Relaxed crystal structures

LaTaO4 (I41/a), relaxed in PBE:
{"group": "I4_1/a", "origin": 2, "cell": {"a": 5.438, "c": 11.716}, "sites": [["La", "4a", 0, 0.25, 0.125], ["Ta", "4b", 0, 0.25, 0.625], ["O", "16f", 0.1603, 0.0056, 0.7109]]}

HfTiO4 (I41/a), relaxed in PBE:
{"group": "I4_1/a", "origin": 2, "cell": {"a": 4.98, "c": 10.533}, "sites": [["Hf", "4a", 0, 0.25, 0.125], ["Ti", "4b", 0, 0.25, 0.625], ["O", "16f", 0.1846, -0.0185, 0.7104]]}

HfZrO4 (I41/a), relaxed in PBE:
{"group": "I4_1/a", "origin": 2, "cell": {"a": 5.109, "c": 10.545}, "sites": [["Hf", "4a", 0, 0.25, 0.125], ["Zr", "4b", 0, 0.25, 0.625], ["O", "16f", 0.2491, -0.0016, 0.7215]]}

ScTaO4 (I41/a), relaxed in PBE:
{"group": "I4_1/a", "origin": 2, "cell": {"a": 5.03, "c": 10.607}, "sites": [["Sc", "4a", 0, 0.25, 0.125], ["Ta", "4b", 0, 0.25, 0.625], ["O", "16f", 0.2037, -0.0041, 0.7162]]}
